Relaxed structures from a DFT study of a C dangling bond (backed by three Si) near the interface of nitrided SiO2 on 4H-SiC(11-20)

They can include metastable forms and reference structures, such as a clean host or a free molecule. Learned potentials proposed many of the starting structures, and made any amorphous part.

A periodic cell (C68H3N12O60Si107, charge -1), relaxed in r2SCAN:
250
Lattice="10.6618 0 0 0 10.0772 0 0.2082 1.0451 27.3764" pbc="T T T"
Si 2.634 0.17 0.599
C 2.721 2.131 0.56
Si 0.946 2.881 0.637
Si 8.014 0.401 0.728
Si 9.949 5.386 0.682
Si 6.197 7.815 0.713
C 6.302 9.689 0.7
Si 6.264 2.853 0.783
Si 4.586 5.286 0.779
Si 0.934 7.841 0.773
N 1.003 9.605 0.848
N 7.85 2.152 0.907
N 0.874 4.644 0.85
N 6.21 4.606 0.896
N 4.622 7.038 0.904
N 10.008 7.137 0.897
C 0.039 2.127 2.13
C 8.932 4.668 2.122
C 3.617 9.659 2.125
Si 0.074 0.238 2.172
Si 5.374 0.263 2.201
C 5.345 2.146 2.243
Si 3.58 2.745 2.204
Si 8.909 2.777 2.177
C 3.581 4.642 2.218
Si 1.817 5.272 2.205
Si 7.162 5.284 2.2
C 1.873 7.153 2.219
C 7.203 7.171 2.151
Si 3.644 7.752 2.21
Si 8.978 7.799 2.182
C 8.961 9.7 2.155
Si 2.718 0.218 3.712
Si 8.068 0.247 3.737
C 2.692 2.118 3.724
C 8.062 2.151 3.748
Si 0.916 2.752 3.725
C 0.933 4.645 3.747
Si 9.82 5.283 3.73
C 9.829 7.184 3.748
Si 6.297 7.798 3.736
C 0.936 9.687 3.737
C 6.284 9.691 3.726
Si 6.269 2.766 3.766
C 6.283 4.66 3.758
Si 4.492 5.274 3.765
C 4.515 7.175 3.764
Si 0.956 7.794 3.757
Si 0.059 0.239 5.286
Si 5.393 0.238 5.276
C 0.048 2.133 5.273
C 5.379 2.134 5.287
Si 3.597 2.75 5.279
Si 8.936 2.76 5.293
C 3.602 4.64 5.288
C 8.937 4.651 5.272
Si 1.825 5.272 5.289
Si 7.162 5.282 5.295
C 1.84 7.17 5.286
C 7.174 7.177 5.274
Si 3.619 7.796 5.294
Si 8.948 7.8 5.289
C 3.612 9.685 5.259
C 8.944 9.688 5.275
C 2.715 2.132 6.817
C 8.046 2.137 6.827
Si 0.938 2.756 6.822
Si 6.268 2.76 6.83
C 0.94 4.645 6.822
C 6.273 4.649 6.826
Si 4.495 5.276 6.832
Si 9.828 5.279 6.822
C 4.503 7.172 6.825
C 9.835 7.174 6.819
Si 0.95 7.796 6.827
Si 6.279 7.798 6.819
C 0.946 9.685 6.823
C 6.276 9.687 6.81
Si 2.722 10.315 6.816
Si 8.054 10.318 6.823
C 7.17 7.173 8.345
C 3.609 9.688 8.347
C 5.379 2.136 8.355
C 10.712 2.132 8.356
Si 3.602 2.757 8.371
Si 8.935 2.756 8.374
C 3.606 4.647 8.36
C 8.938 4.645 8.357
Si 1.83 5.277 8.366
Si 7.162 5.28 8.368
C 1.839 7.172 8.351
Si 3.615 7.799 8.37
Si 8.946 7.796 8.361
C 8.944 9.685 8.355
Si 5.386 10.317 8.356
Si 10.72 10.315 8.376
C 2.711 2.133 9.907
C 8.043 2.133 9.909
Si 0.934 2.751 9.909
Si 6.263 2.759 9.901
C 0.938 4.641 9.896
C 6.273 4.649 9.898
Si 4.497 5.281 9.905
Si 9.824 5.273 9.905
C 4.509 7.176 9.9
C 9.84 7.169 9.886
Si 0.958 7.795 9.898
Si 6.285 7.8 9.891
C 0.948 9.683 9.915
C 6.279 9.687 9.878
Si 2.726 10.312 9.912
Si 8.056 10.315 9.906
C 5.381 2.143 11.424
C 10.705 2.127 11.439
C 8.924 4.637 11.444
C 3.62 4.652 11.434
Si 1.837 5.268 11.435
Si 7.149 5.284 11.445
C 1.851 7.174 11.412
C 7.179 7.18 11.414
Si 8.964 7.8 11.429
C 3.604 9.699 11.436
C 8.947 9.691 11.437
Si 5.391 10.314 11.425
Si 8.921 2.742 11.468
Si 3.59 2.757 11.465
Si 3.635 7.807 11.46
Si 10.727 10.304 11.482
C 2.667 2.141 13.031
C 8.02 2.123 13.04
Si 0.901 2.717 13.012
Si 6.243 2.759 12.995
C 0.934 4.625 12.977
C 6.267 4.654 13.018
Si 4.481 5.296 13.005
Si 9.849 5.282 12.957
C 4.549 7.166 13.015
C 9.89 7.168 12.954
Si 1.003 7.792 12.979
Si 6.306 7.804 12.977
C 6.301 9.694 12.953
Si 8.064 10.293 13.013
C 0.953 9.675 13.07
Si 2.735 10.318 13.067
N 2.018 7.112 14.238
N 10.579 2.002 14.323
N 5.219 2.14 14.265
N 3.493 4.62 14.311
N 7.324 7.135 14.269
N 9.014 9.576 14.343
Si 1.897 5.383 14.409
Si 8.934 7.818 14.431
Si 5.272 10.425 14.384
Si 8.996 2.759 14.533
Si 3.635 2.855 14.472
C 8.999 4.664 14.542
Si 7.24 5.379 14.461
Si 3.582 7.907 14.491
C 3.644 9.697 14.477
Si 10.612 10.322 14.558
O 6.346 10.116 15.567
O 0.922 5.156 15.727
O 9.639 7.107 15.745
H 8.416 2.269 15.803
O 6.47 4.933 15.814
Si 9.983 5.499 15.904
O 4.212 7.305 15.886
O 3.111 2.559 16.004
O 0.402 9.893 16.092
O 4.152 4.698 17.142
Si 6.389 10.021 17.141
Si 5.735 5.06 17.228
Si 3.325 3.338 17.411
O 9.541 5.052 17.404
Si 4.64 7.604 17.404
O 5.157 9.114 17.648
O 7.781 9.355 17.579
Si 0.532 9.984 17.708
O 6.41 1.412 17.779
O 5.838 6.571 17.778
O 0.385 1.459 18.12
O 1.899 3.603 18.108
O 6.402 4.005 18.253
O 1.947 9.46 18.291
O 3.42 7.347 18.443
O 4.21 2.514 18.509
O 10.084 9.16 18.586
Si 5.818 2.569 18.703
Si 0.939 2.67 19.01
Si 9.87 5.024 18.979
Si 8.526 9.296 18.997
O 0.43 6.048 19.31
Si 2.747 8.513 19.326
O 10.316 3.544 19.457
O 7.892 8.037 19.796
O 8.616 5.499 19.905
O 8.261 10.597 19.943
O 3.944 9.311 20.065
O 6.29 2.333 20.222
O 1.799 2.153 20.279
O 1.799 7.903 20.5
Si 0.664 6.79 20.731
Si 8.436 6.875 20.759
Si 7.197 1.212 20.952
O 9.905 7.402 21.234
Si 4.56 9.781 21.471
O 6.143 10.154 21.465
Si 2.345 1.83 21.744
O 3.739 1.038 21.848
O 1.04 5.712 21.893
O 7.47 6.635 22.03
O 8.049 1.967 22.116
O 1.172 0.97 22.475
O 4.304 8.59 22.539
O 2.643 3.164 22.625
O 9.685 4.117 22.644
O 7.005 4.225 22.937
Si 8.326 3.279 23.029
Si 0.184 5.158 23.154
Si 6.845 5.804 23.284
O 5.308 6.31 23.552
Si 4.942 7.887 23.837
O 10.183 6.368 23.971
O 6.396 8.534 24.058
Si 1.023 10.842 24.069
Si 2.314 3.391 24.191
O 1.204 4.546 24.243
O 10.134 10.719 24.439
O 1.91 9.586 24.525
O 8.585 2.789 24.562
O 7.693 5.989 24.664
O 1.646 2.059 24.822
O 8.89 8.263 25.048
O 7.56 10.526 25.016
O 3.601 3.745 25.086
Si 9.101 6.662 25.112
O 4.01 8.222 25.134
Si 8.894 1.337 25.192
Si 7.434 8.936 25.199
Si 2.852 9.172 25.77
Si 4.042 3.993 26.619
O 9.538 6.125 26.576
O 6.908 8.399 26.622
O 3.394 10.491 26.611
O 9.169 1.323 26.778
O 5.595 3.475 26.828
H 0.412 3.618 26.777
O 4.112 5.622 26.842
O 1.889 8.367 26.794
H 5.97 11.08 27.186

A periodic cell (C68H3N12O60Si107, net moment 1 μB), relaxed in r2SCAN:
250
Lattice="10.6618 0 0 0 10.0772 0 0.2082 1.0451 27.3764" pbc="T T T"
Si 2.632 0.173 0.597
C 2.721 2.134 0.56
Si 0.946 2.884 0.634
Si 8.014 0.403 0.726
Si 9.948 5.389 0.681
Si 6.195 7.819 0.711
C 6.3 9.692 0.701
Si 6.265 2.856 0.781
Si 4.585 5.289 0.776
Si 0.933 7.844 0.771
N 1.002 9.608 0.85
N 7.851 2.154 0.908
N 0.874 4.646 0.852
N 6.21 4.609 0.896
N 4.621 7.041 0.906
N 10.007 7.139 0.899
C 0.039 2.131 2.132
C 8.932 4.671 2.123
C 3.616 9.662 2.127
Si 0.073 0.242 2.17
Si 5.373 0.266 2.199
C 5.345 2.15 2.244
Si 3.58 2.748 2.201
Si 8.909 2.78 2.175
C 3.58 4.645 2.219
Si 1.817 5.276 2.202
Si 7.162 5.287 2.197
C 1.871 7.157 2.22
C 7.202 7.175 2.152
Si 3.643 7.756 2.207
Si 8.977 7.802 2.18
C 8.96 9.703 2.157
Si 2.717 0.222 3.709
Si 8.067 0.251 3.734
C 2.691 2.121 3.726
C 8.061 2.154 3.749
Si 0.916 2.755 3.721
C 0.932 4.648 3.747
Si 9.819 5.286 3.726
C 9.827 7.187 3.749
Si 6.295 7.802 3.732
C 0.936 9.69 3.739
C 6.283 9.694 3.728
Si 6.269 2.77 3.762
C 6.282 4.664 3.758
Si 4.492 5.277 3.761
C 4.514 7.178 3.766
Si 0.954 7.797 3.754
Si 0.058 0.243 5.282
Si 5.392 0.242 5.271
C 0.048 2.137 5.275
C 5.379 2.138 5.288
Si 3.597 2.754 5.274
Si 8.936 2.765 5.288
C 3.601 4.644 5.29
C 8.936 4.654 5.273
Si 1.824 5.276 5.285
Si 7.161 5.286 5.29
C 1.839 7.174 5.288
C 7.172 7.181 5.276
Si 3.617 7.8 5.29
Si 8.947 7.803 5.285
C 3.611 9.689 5.263
C 8.942 9.692 5.277
C 2.714 2.136 6.82
C 8.046 2.14 6.828
Si 0.938 2.76 6.817
Si 6.268 2.764 6.824
C 0.939 4.648 6.824
C 6.272 4.653 6.827
Si 4.494 5.28 6.825
Si 9.827 5.283 6.817
C 4.501 7.176 6.828
C 9.833 7.178 6.821
Si 0.948 7.8 6.822
Si 6.278 7.802 6.813
C 0.945 9.689 6.826
C 6.275 9.691 6.812
Si 2.72 10.32 6.812
Si 8.053 10.323 6.818
C 7.169 7.178 8.348
Si 5.386 10.323 8.349
C 5.379 2.14 8.356
C 10.712 2.136 8.358
Si 3.602 2.762 8.364
Si 8.935 2.761 8.367
C 8.937 4.65 8.358
C 3.604 4.651 8.362
Si 1.828 5.28 8.359
Si 7.162 5.285 8.36
C 1.837 7.176 8.354
Si 3.613 7.801 8.364
Si 8.945 7.8 8.356
C 3.609 9.691 8.355
C 8.942 9.69 8.358
Si 10.718 10.319 8.37
C 2.71 2.138 9.911
C 8.042 2.138 9.91
Si 0.931 2.756 9.903
Si 6.265 2.766 9.891
C 0.937 4.645 9.897
C 6.272 4.654 9.898
Si 4.497 5.283 9.897
Si 9.822 5.277 9.899
C 4.508 7.18 9.904
C 9.838 7.173 9.889
Si 0.954 7.797 9.891
Si 6.285 7.803 9.885
C 0.946 9.687 9.92
C 6.278 9.691 9.88
Si 2.721 10.32 9.9
Si 8.056 10.321 9.898
C 10.704 2.131 11.441
C 5.381 2.15 11.424
C 8.923 4.643 11.446
C 3.617 4.658 11.435
Si 1.831 5.269 11.429
Si 7.149 5.289 11.437
C 1.848 7.176 11.416
C 7.176 7.186 11.416
Si 3.63 7.8 11.449
Si 8.964 7.801 11.425
C 3.612 9.697 11.441
C 8.942 9.693 11.44
Si 5.399 10.326 11.413
Si 8.92 2.749 11.462
Si 3.592 2.766 11.455
Si 10.718 10.311 11.474
C 2.666 2.147 13.039
C 8.021 2.129 13.041
Si 0.889 2.724 13.012
Si 6.252 2.775 12.98
C 0.928 4.626 12.976
C 6.266 4.663 13.016
Si 4.479 5.287 12.998
Si 9.842 5.285 12.959
C 4.552 7.169 13.016
C 9.887 7.172 12.957
Si 0.994 7.789 12.973
Si 6.318 7.8 12.978
C 6.301 9.696 12.95
Si 2.697 10.344 12.996
Si 8.077 10.302 13.011
C 0.949 9.678 13.078
N 2.007 7.103 14.241
N 10.575 2.006 14.327
N 5.228 2.151 14.261
N 3.489 4.624 14.313
N 7.323 7.141 14.277
N 9.013 9.581 14.349
Si 1.878 5.367 14.412
Si 8.937 7.82 14.438
C 3.717 9.645 14.358
Si 5.362 10.473 14.38
Si 8.991 2.767 14.539
Si 3.641 2.87 14.475
C 8.996 4.67 14.547
Si 7.239 5.381 14.466
Si 3.579 7.812 14.491
Si 10.603 10.33 14.569
O 6.356 10.118 15.588
O 0.915 5.15 15.731
O 9.644 7.111 15.748
H 8.411 2.272 15.806
O 6.456 4.93 15.807
Si 9.976 5.5 15.919
O 4.171 7.32 15.918
O 3.145 2.516 16.001
O 0.44 9.892 16.084
O 4.152 4.678 17.129
Si 5.735 5.047 17.23
Si 6.397 10.015 17.171
Si 3.335 3.314 17.417
O 9.535 5.055 17.412
Si 4.635 7.596 17.439
O 5.14 9.118 17.631
O 7.777 9.333 17.593
Si 0.535 9.969 17.716
O 6.416 1.411 17.781
O 5.838 6.563 17.767
O 0.387 1.441 18.124
O 1.899 3.574 18.084
O 6.407 3.998 18.251
O 1.956 9.434 18.273
O 4.221 2.5 18.514
O 3.427 7.333 18.477
O 10.083 9.141 18.573
Si 5.83 2.564 18.72
Si 0.942 2.656 19.014
Si 9.871 5.02 18.992
Si 8.53 9.277 19.014
O 0.431 6.043 19.317
Si 2.744 8.509 19.348
O 10.32 3.535 19.447
O 7.889 8.018 19.798
O 8.615 5.486 19.913
O 8.268 10.584 19.948
O 3.941 9.318 20.068
O 6.308 2.329 20.229
O 1.811 2.147 20.275
O 1.784 7.909 20.509
Si 0.659 6.785 20.744
Si 8.431 6.861 20.774
Si 7.209 1.202 20.967
O 9.898 7.399 21.236
Si 4.561 9.78 21.481
O 6.146 10.146 21.461
O 3.746 1.041 21.85
Si 2.348 1.83 21.75
O 1.038 5.707 21.899
O 7.461 6.625 22.036
O 8.058 1.958 22.124
O 1.175 0.966 22.472
O 4.303 8.584 22.538
O 2.639 3.167 22.623
O 9.686 4.111 22.644
O 7.005 4.216 22.941
Si 8.329 3.275 23.039
Si 0.182 5.153 23.163
Si 6.839 5.793 23.294
O 5.302 6.304 23.558
Si 4.941 7.881 23.842
O 10.177 6.364 23.971
O 6.394 8.532 24.055
Si 1.023 10.839 24.069
Si 2.314 3.391 24.193
O 1.205 4.546 24.249
O 10.135 10.716 24.438
O 1.912 9.585 24.523
O 8.589 2.788 24.57
O 7.688 5.983 24.671
O 1.647 2.057 24.819
O 8.887 8.26 25.048
O 7.56 10.525 25.015
O 3.603 3.743 25.085
Si 9.097 6.659 25.114
O 4.01 8.221 25.137
Si 8.896 1.333 25.194
Si 7.432 8.935 25.197
Si 2.852 9.172 25.77
Si 4.043 3.995 26.617
O 9.536 6.124 26.579
O 6.905 8.399 26.622
O 3.393 10.492 26.613
O 9.171 1.318 26.781
O 5.596 3.476 26.828
H 0.409 3.618 26.777
O 4.111 5.623 26.843
O 1.888 8.369 26.795
H 5.97 11.084 27.186

A periodic cell (C68H3N12O60Si107, charge +1), relaxed in r2SCAN:
250
Lattice="10.6618 0 0 0 10.0772 0 0.2082 1.0451 27.3764" pbc="T T T"
Si 2.628 0.177 0.592
C 2.719 2.137 0.559
Si 0.943 2.887 0.63
Si 8.011 0.406 0.722
Si 9.945 5.392 0.676
Si 6.191 7.823 0.707
C 6.297 9.696 0.7
Si 6.263 2.861 0.777
Si 4.582 5.293 0.772
Si 0.928 7.848 0.768
N 7.847 2.157 0.91
N 0.87 4.649 0.853
N 6.205 4.613 0.897
N 4.617 7.044 0.909
N 10.003 7.142 0.901
N 0.999 9.611 0.852
C 0.036 2.134 2.132
C 8.928 4.674 2.124
C 3.611 9.666 2.129
Si 0.069 0.246 2.166
Si 5.369 0.271 2.194
C 5.342 2.154 2.244
Si 3.576 2.751 2.195
Si 8.906 2.784 2.171
C 3.576 4.648 2.218
Si 1.813 5.28 2.199
Si 7.159 5.292 2.193
C 1.867 7.16 2.222
C 7.197 7.179 2.154
Si 3.638 7.76 2.204
Si 8.972 7.806 2.177
C 8.955 9.707 2.158
Si 2.712 0.227 3.705
Si 8.063 0.255 3.73
C 2.688 2.125 3.726
Si 0.912 2.759 3.717
C 0.928 4.651 3.748
Si 9.815 5.289 3.721
Si 6.291 7.805 3.728
C 0.932 9.693 3.741
C 6.28 9.697 3.728
C 8.058 2.157 3.751
Si 6.265 2.774 3.758
C 6.278 4.668 3.759
Si 4.488 5.281 3.756
C 4.51 7.182 3.767
C 9.823 7.19 3.751
Si 0.95 7.8 3.751
Si 0.054 0.247 5.278
Si 5.389 0.247 5.267
C 0.045 2.14 5.276
C 5.376 2.141 5.289
Si 3.594 2.758 5.269
Si 8.933 2.768 5.285
C 3.598 4.647 5.29
C 8.933 4.658 5.275
Si 1.82 5.279 5.28
Si 7.158 5.289 5.285
C 1.834 7.176 5.29
C 7.169 7.184 5.278
Si 3.613 7.803 5.286
Si 8.943 7.807 5.283
C 3.608 9.691 5.267
C 8.939 9.695 5.279
C 2.711 2.139 6.821
C 8.043 2.143 6.831
Si 0.934 2.764 6.813
Si 6.265 2.767 6.819
C 0.936 4.651 6.825
C 6.269 4.656 6.828
Si 4.491 5.281 6.82
Si 9.824 5.285 6.812
C 4.498 7.178 6.829
C 9.83 7.18 6.823
Si 0.945 7.802 6.819
Si 6.274 7.805 6.81
C 0.941 9.691 6.828
C 6.272 9.693 6.813
Si 2.714 10.326 6.807
Si 8.05 10.327 6.814
C 7.167 7.179 8.348
Si 5.385 10.328 8.344
C 5.377 2.143 8.358
C 10.71 2.139 8.361
Si 3.6 2.765 8.358
Si 8.933 2.764 8.364
C 3.602 4.652 8.363
C 8.935 4.652 8.36
Si 1.825 5.281 8.355
Si 7.16 5.285 8.355
C 1.835 7.177 8.356
Si 3.609 7.801 8.36
Si 8.944 7.803 8.354
C 3.608 9.69 8.36
C 8.941 9.691 8.359
Si 10.715 10.324 8.366
C 2.708 2.141 9.914
C 8.042 2.14 9.914
Si 0.927 2.76 9.9
Si 6.265 2.767 9.887
C 0.935 4.647 9.898
C 6.272 4.655 9.899
Si 4.497 5.28 9.891
Si 9.82 5.277 9.897
C 4.51 7.178 9.9
C 9.837 7.174 9.891
Si 0.954 7.796 9.889
Si 6.286 7.803 9.884
C 0.939 9.688 9.923
C 6.281 9.692 9.877
Si 2.709 10.33 9.893
Si 8.057 10.326 9.896
C 10.706 2.131 11.445
C 5.382 2.153 11.426
C 8.924 4.644 11.449
C 3.616 4.66 11.435
Si 1.827 5.266 11.427
Si 7.151 5.287 11.434
C 1.85 7.175 11.417
C 7.178 7.183 11.415
Si 3.63 7.79 11.442
Si 8.968 7.798 11.428
C 3.629 9.686 11.43
C 8.937 9.69 11.443
Si 5.405 10.333 11.407
Si 3.593 2.768 11.453
Si 8.92 2.751 11.462
Si 10.717 10.316 11.476
C 6.302 9.686 12.938
C 2.671 2.149 13.044
C 8.025 2.131 13.047
Si 0.884 2.724 13.017
Si 6.257 2.781 12.977
C 0.931 4.624 12.978
C 6.269 4.669 13.017
Si 4.477 5.274 12.999
Si 9.841 5.282 12.964
C 4.56 7.172 13.006
C 9.89 7.172 12.961
Si 0.996 7.784 12.972
Si 6.331 7.793 12.98
Si 8.091 10.31 13.026
Si 2.685 10.355 12.984
C 0.95 9.674 13.083
N 2.012 7.096 14.239
N 10.577 2.006 14.332
N 5.234 2.155 14.262
N 3.49 4.622 14.316
N 7.328 7.141 14.28
C 3.77 9.613 14.268
Si 1.874 5.359 14.419
Si 8.944 7.817 14.447
N 9.022 9.582 14.352
Si 5.392 10.495 14.388
Si 3.643 2.872 14.488
Si 7.242 5.38 14.476
Si 3.579 7.782 14.499
Si 8.994 2.771 14.552
C 8.998 4.672 14.553
Si 10.611 10.333 14.586
O 6.369 10.102 15.585
O 0.916 5.148 15.734
H 8.411 2.269 15.814
O 6.447 4.929 15.805
O 9.652 7.112 15.752
Si 9.977 5.499 15.935
O 4.173 7.335 15.923
O 3.156 2.504 16.006
O 0.461 9.886 16.084
O 4.152 4.673 17.125
Si 5.734 5.045 17.237
Si 6.408 10.016 17.179
Si 3.338 3.309 17.431
O 9.532 5.052 17.418
Si 4.64 7.6 17.455
O 5.14 9.126 17.621
O 7.785 9.334 17.595
Si 0.544 9.964 17.728
O 6.416 1.425 17.752
O 5.842 6.565 17.761
O 0.389 1.438 18.117
O 1.898 3.565 18.079
O 6.41 3.999 18.253
O 1.967 9.432 18.275
O 4.229 2.498 18.52
O 3.427 7.331 18.477
O 10.088 9.131 18.568
Si 5.839 2.561 18.723
Si 0.941 2.65 19.018
Si 9.869 5.015 19.004
Si 8.537 9.268 19.022
O 0.43 6.039 19.32
O 10.317 3.527 19.444
Si 2.747 8.506 19.36
O 7.888 8.006 19.79
O 8.611 5.479 19.918
O 8.275 10.576 19.95
O 3.954 9.305 20.07
O 6.322 2.315 20.222
O 1.813 2.139 20.271
O 1.781 7.907 20.51
Si 0.656 6.782 20.749
Si 8.427 6.855 20.779
Si 7.218 1.192 20.975
O 9.895 7.398 21.234
Si 4.566 9.775 21.487
O 6.152 10.138 21.463
O 3.751 1.04 21.84
Si 2.351 1.825 21.751
O 1.036 5.704 21.9
O 7.455 6.623 22.037
O 8.063 1.954 22.128
O 1.178 0.96 22.47
O 4.3 8.583 22.544
O 2.639 3.164 22.62
O 9.686 4.109 22.643
O 7.004 4.213 22.939
Si 8.329 3.274 23.042
Si 0.182 5.149 23.166
Si 6.834 5.788 23.297
O 5.299 6.3 23.562
Si 4.939 7.877 23.847
O 10.177 6.362 23.972
O 6.393 8.529 24.057
Si 1.024 10.836 24.068
Si 2.315 3.387 24.19
O 1.205 4.542 24.251
O 10.136 10.714 24.439
O 1.911 9.581 24.524
O 8.589 2.788 24.573
O 7.686 5.979 24.672
O 1.651 2.053 24.817
O 7.56 10.524 25.02
O 3.604 3.742 25.082
Si 9.094 6.658 25.112
O 4.012 8.218 25.144
O 8.886 8.258 25.051
Si 8.897 1.332 25.193
Si 7.432 8.934 25.196
Si 2.851 9.169 25.769
Si 4.042 3.997 26.61
O 9.532 6.123 26.58
O 6.905 8.399 26.625
O 3.391 10.49 26.617
O 9.172 1.319 26.783
O 5.593 3.478 26.829
H 0.403 3.62 26.776
O 4.107 5.625 26.842
O 1.887 8.369 26.799
H 5.968 11.087 27.184

A periodic cell (C68H3N12O60Si107, net moment 1 μB), relaxed in HSE06:
250
Lattice="10.6618 0 0 0 10.0772 0 0.2082 1.0451 27.3764" pbc="T T T"
Si 2.631 0.169 0.616
C 2.721 2.13 0.582
Si 8.012 0.403 0.742
Si 0.948 2.881 0.657
Si 9.951 5.387 0.695
Si 6.198 7.815 0.729
C 6.301 9.688 0.719
Si 6.261 2.852 0.803
Si 4.589 5.282 0.799
Si 0.938 7.842 0.788
N 7.845 2.15 0.931
N 0.873 4.642 0.871
N 6.209 4.602 0.918
N 4.629 7.033 0.928
N 10.015 7.134 0.918
N 1.005 9.603 0.871
C 0.037 2.126 2.146
C 8.933 4.666 2.135
C 3.618 9.656 2.14
Si 0.074 0.237 2.185
Si 5.374 0.261 2.214
Si 3.579 2.742 2.216
Si 8.908 2.776 2.19
C 3.579 4.639 2.235
Si 1.817 5.271 2.217
Si 7.163 5.282 2.213
C 1.877 7.151 2.233
C 7.208 7.169 2.166
Si 3.648 7.75 2.222
Si 8.982 7.797 2.194
C 8.962 9.699 2.168
C 5.342 2.143 2.261
Si 2.718 0.216 3.719
Si 8.068 0.247 3.742
C 2.689 2.115 3.737
Si 0.915 2.75 3.732
Si 9.821 5.282 3.734
Si 6.299 7.796 3.741
C 6.286 9.689 3.738
C 8.061 2.149 3.761
Si 6.269 2.765 3.773
C 0.932 4.643 3.758
C 6.283 4.659 3.77
Si 4.494 5.273 3.772
C 4.519 7.173 3.777
C 9.832 7.182 3.759
Si 0.958 7.792 3.763
C 0.938 9.685 3.75
Si 0.058 0.238 5.289
Si 5.393 0.237 5.278
C 0.047 2.131 5.282
C 5.378 2.132 5.295
Si 3.597 2.749 5.28
Si 8.937 2.76 5.296
C 3.603 4.639 5.296
C 8.938 4.65 5.279
Si 1.826 5.272 5.291
Si 7.164 5.282 5.297
C 1.843 7.169 5.293
C 7.177 7.176 5.282
Si 3.62 7.795 5.297
Si 8.95 7.799 5.291
C 3.613 9.684 5.269
C 8.944 9.687 5.282
C 2.713 2.131 6.823
C 8.045 2.136 6.831
Si 0.938 2.755 6.819
Si 6.268 2.76 6.826
C 0.94 4.644 6.826
C 6.273 4.649 6.829
Si 4.496 5.275 6.828
Si 9.83 5.279 6.818
C 4.505 7.171 6.831
C 9.838 7.173 6.823
Si 0.951 7.795 6.823
Si 6.28 7.798 6.815
C 0.947 9.684 6.829
C 6.277 9.686 6.814
Si 2.721 10.315 6.814
Si 8.053 10.319 6.819
C 7.173 7.173 8.345
Si 5.387 10.319 8.347
C 5.378 2.135 8.354
C 10.711 2.131 8.356
Si 3.603 2.758 8.363
Si 8.935 2.757 8.366
C 3.606 4.646 8.36
C 8.938 4.645 8.356
Si 1.83 5.277 8.357
Si 7.165 5.281 8.358
C 1.841 7.171 8.351
Si 3.616 7.797 8.363
Si 8.948 7.796 8.353
C 3.61 9.687 8.352
C 8.944 9.685 8.356
Si 10.719 10.316 8.369
C 2.71 2.133 9.906
C 8.041 2.134 9.904
Si 0.931 2.752 9.896
Si 6.265 2.762 9.885
C 0.938 4.641 9.89
C 6.273 4.65 9.892
Si 4.499 5.28 9.89
Si 9.824 5.273 9.893
C 4.513 7.176 9.898
C 9.842 7.169 9.882
Si 0.957 7.793 9.884
Si 6.288 7.8 9.878
C 0.948 9.683 9.916
C 6.28 9.687 9.875
Si 2.722 10.315 9.895
Si 8.056 10.317 9.892
C 5.38 2.146 11.414
C 10.703 2.126 11.43
Si 3.592 2.762 11.447
C 8.923 4.639 11.436
C 3.618 4.654 11.424
Si 1.833 5.266 11.418
Si 7.151 5.285 11.428
C 1.853 7.172 11.403
C 7.18 7.182 11.404
Si 3.634 7.796 11.441
Si 8.967 7.798 11.413
C 3.614 9.694 11.432
C 8.944 9.689 11.429
Si 5.401 10.323 11.405
Si 8.92 2.745 11.452
Si 10.719 10.307 11.466
Si 9.844 5.283 12.944
C 9.893 7.169 12.939
C 6.305 9.693 12.94
C 2.664 2.144 13.027
C 8.02 2.126 13.027
Si 0.887 2.718 12.996
Si 6.252 2.771 12.964
C 0.928 4.621 12.959
C 6.267 4.66 13.004
Si 4.48 5.283 12.983
C 4.558 7.165 13.004
Si 0.998 7.787 12.955
Si 6.323 7.797 12.961
Si 2.698 10.342 12.979
Si 8.081 10.298 12.996
C 0.951 9.675 13.067
N 5.224 2.147 14.24
N 2.012 7.098 14.217
N 10.573 2.002 14.305
N 3.487 4.621 14.292
N 7.331 7.137 14.252
C 3.72 9.642 14.337
N 9.017 9.577 14.331
Si 1.879 5.366 14.389
Si 7.244 5.382 14.448
Si 8.941 7.816 14.413
Si 5.363 10.472 14.363
Si 8.994 2.766 14.519
Si 3.641 2.869 14.458
C 8.999 4.669 14.53
Si 3.58 7.808 14.472
Si 10.602 10.33 14.557
O 6.344 10.123 15.583
O 0.916 5.156 15.705
O 9.647 7.112 15.722
H 8.418 2.273 15.787
O 6.462 4.946 15.793
Si 9.982 5.506 15.897
O 4.156 7.33 15.907
O 3.152 2.525 15.986
O 0.434 9.909 16.078
O 4.155 4.682 17.106
Si 5.733 5.057 17.21
Si 6.378 10.02 17.165
Si 3.338 3.322 17.401
O 9.55 5.078 17.396
Si 4.621 7.601 17.426
O 5.12 9.123 17.616
O 7.749 9.336 17.603
O 5.824 6.571 17.75
Si 0.532 9.977 17.71
O 6.403 1.417 17.77
O 0.413 1.446 18.128
O 1.908 3.577 18.076
O 6.405 4.007 18.228
O 1.937 9.417 18.277
O 4.223 2.515 18.499
O 3.42 7.333 18.467
O 10.063 9.169 18.557
Si 5.829 2.578 18.703
Si 0.948 2.671 19.01
Si 9.874 5.032 18.975
Si 8.517 9.294 19.014
O 0.437 6.039 19.324
Si 2.735 8.5 19.347
O 10.315 3.543 19.416
O 7.897 8.034 19.806
O 8.618 5.503 19.891
O 8.255 10.599 19.947
O 3.933 9.304 20.068
O 6.308 2.349 20.21
O 1.796 2.188 20.293
O 1.786 7.895 20.511
Si 0.659 6.777 20.75
Si 8.434 6.865 20.767
Si 7.197 1.223 20.959
O 9.9 7.392 21.237
O 6.13 10.172 21.447
Si 4.552 9.788 21.473
O 3.729 1.043 21.828
Si 2.343 1.847 21.757
O 1.029 5.704 21.909
O 7.464 6.622 22.026
O 8.041 1.98 22.117
O 1.173 0.985 22.485
O 4.311 8.603 22.543
O 2.661 3.167 22.642
O 9.674 4.121 22.667
Si 8.315 3.284 23.046
O 6.997 4.23 22.952
Si 0.178 5.156 23.177
Si 6.841 5.809 23.293
O 5.307 6.324 23.555
Si 4.939 7.898 23.847
O 10.188 6.367 23.994
O 6.391 8.539 24.075
Si 1.019 10.854 24.079
Si 2.322 3.395 24.205
O 1.206 4.542 24.25
O 1.897 9.596 24.54
O 10.133 10.736 24.451
O 8.566 2.784 24.571
O 7.695 5.997 24.665
O 1.652 2.065 24.827
O 7.56 10.522 25.033
O 3.599 3.75 25.11
Si 9.1 6.665 25.127
O 3.998 8.236 25.133
O 8.885 8.262 25.065
Si 8.887 1.339 25.204
Si 7.431 8.935 25.215
Si 2.842 9.18 25.779
Si 4.043 3.994 26.64
O 9.536 6.132 26.593
O 6.907 8.405 26.64
O 3.385 10.493 26.629
O 9.159 1.333 26.79
H 0.418 3.619 26.796
O 1.887 8.375 26.807
O 5.592 3.474 26.852
O 4.114 5.619 26.868
H 5.97 11.079 27.206
